Relaxed structures: Fm-3m KCl(110) on F-43m LuNiSb(110)

1 cell of KCl(110) on 1 of LuNiSb(110), with [1-10] along [1-10]; the film is strained by −0.7% and −0.7% in the plane and +0.6% along its normal. The learned potential PET-MAD placed the film on the substrate, for up to three pairs of terminations. DFT then relaxed up to 6 Å on each side of the interface, with the rest of the substrate held and the rest of the film rigid, and the same atoms of each slab alone.

The interface (9 Cl, 9 K, 11 Lu, 11 Ni and 11 Sb atoms), relaxed in r2SCAN+rVV10:
51
Lattice="4.3831 0 0 0 6.1986 0 0 0 56" pbc="T T F"
Sb 4.383 3.116 6.949
Lu 0 0.015 7.036
Ni 2.192 4.602 7.185
Sb 2.191 0.011 9.225
Ni 0 1.529 9.239
Lu 2.191 3.095 9.215
Sb 0 3.094 11.423
Ni 2.191 4.648 11.418
Lu 0 6.194 11.425
Sb 2.192 0 13.609
Ni 0 1.55 13.609
Lu 2.192 3.099 13.609
Lu 0 0 15.8
Sb 0 3.099 15.8
Ni 2.192 4.649 15.8
Sb 2.192 0 17.992
Ni 0 1.55 17.992
Lu 2.192 3.099 17.992
Lu 0 0 20.183
Sb 0 3.099 20.183
Ni 2.192 4.649 20.183
Sb 2.192 0 22.375
Ni 0 1.55 22.375
Lu 2.192 3.099 22.375
Sb 0 3.093 24.56
Ni 2.192 4.654 24.559
Lu 0 6.191 24.562
Lu 2.192 3.1 26.748
Sb 2.192 0.015 26.756
Ni 0.001 1.499 26.759
Ni 2.192 4.626 28.751
Lu 0.001 0.001 28.947
Sb 0.001 3.094 28.963
Cl 2.194 6.014 31.013
K 2.193 2.882 31.523
K 0.004 6.022 33.445
Cl 0.003 2.928 33.693
Cl 2.195 6.039 35.706
K 2.195 2.94 35.828
Cl 0.004 2.95 37.994
K 0.004 6.049 37.994
K 2.195 2.95 40.213
Cl 2.195 6.049 40.213
Cl 0.004 2.95 42.433
K 0.004 6.049 42.433
K 2.195 2.95 44.652
Cl 2.195 6.049 44.652
Cl 0.002 2.953 46.895
K 0.008 6.051 46.903
K 2.191 2.948 48.995
Cl 2.203 6.047 49.048

The strained slab of Fm-3m KCl(110) alone (9 Cl and 9 K atoms), relaxed in r2SCAN+rVV10:
18
Lattice="4.3831 0 0 0 6.1986 0 0 0 30.72" pbc="T T F"
Cl 2.204 6.002 6.525
K 2.195 2.902 6.591
Cl 0.007 2.906 8.705
K 0.008 6 8.668
K 2.197 2.914 10.945
Cl 2.201 6.015 10.927
Cl 0.006 2.916 13.14
K 0.006 6.016 13.14
K 2.198 2.916 15.359
Cl 2.198 6.016 15.359
Cl 0.006 2.916 17.579
K 0.006 6.016 17.579
K 2.198 2.916 19.798
Cl 2.198 6.016 19.798
Cl 0.005 2.919 22.041
K 0.011 6.018 22.049
K 2.194 2.915 24.141
Cl 2.206 6.014 24.195
